Relaxed structures from a DFT study of gaseous FeF2(CO)2; name: dicarbonyldifluoroiron

They can include metastable forms and fragments. An ion may have rearranged or come apart. Learned potentials proposed many of the starting structures.

The neutral form of FeF2(CO)2 (2 C, 2 F, 1 Fe and 2 O atoms, quintet), relaxed in ωB97X-D3(BJ):
7
pbc="F F F"
Fe 0.206 -0.442 -0.689
F 0.526 -2.132 -0.141
F 0.124 0.738 -2.054
C 1.471 0.695 0.676
O 2.19 1.272 1.313
C -1.74 -0.119 0.24
O -2.776 -0.013 0.655

The cation of FeF2(CO)2 (2 C, 2 F, 1 Fe and 2 O atoms, charge +1, sextet), relaxed in ωB97X-D3(BJ):
7
pbc="F F F"
Fe 0.183 -0.337 -0.563
F 0.602 -1.998 -0.371
F 0.178 0.55 -2.04
C 1.583 0.77 0.784
O 2.321 1.303 1.42
C -1.905 -0.17 0.214
O -2.961 -0.118 0.556

The anion of FeF2(CO)2 (2 C, 2 F, 1 Fe and 2 O atoms, charge -1, quartet), relaxed in ωB97X-D3(BJ):
7
pbc="F F F"
Fe 0.407 -0.308 -0.625
F 1.142 -2.048 -0.589
F 0.686 0.664 -2.221
C 0.759 0.71 0.967
O 0.843 1.313 1.943
C -1.4 -0.224 0.02
O -2.437 -0.106 0.505
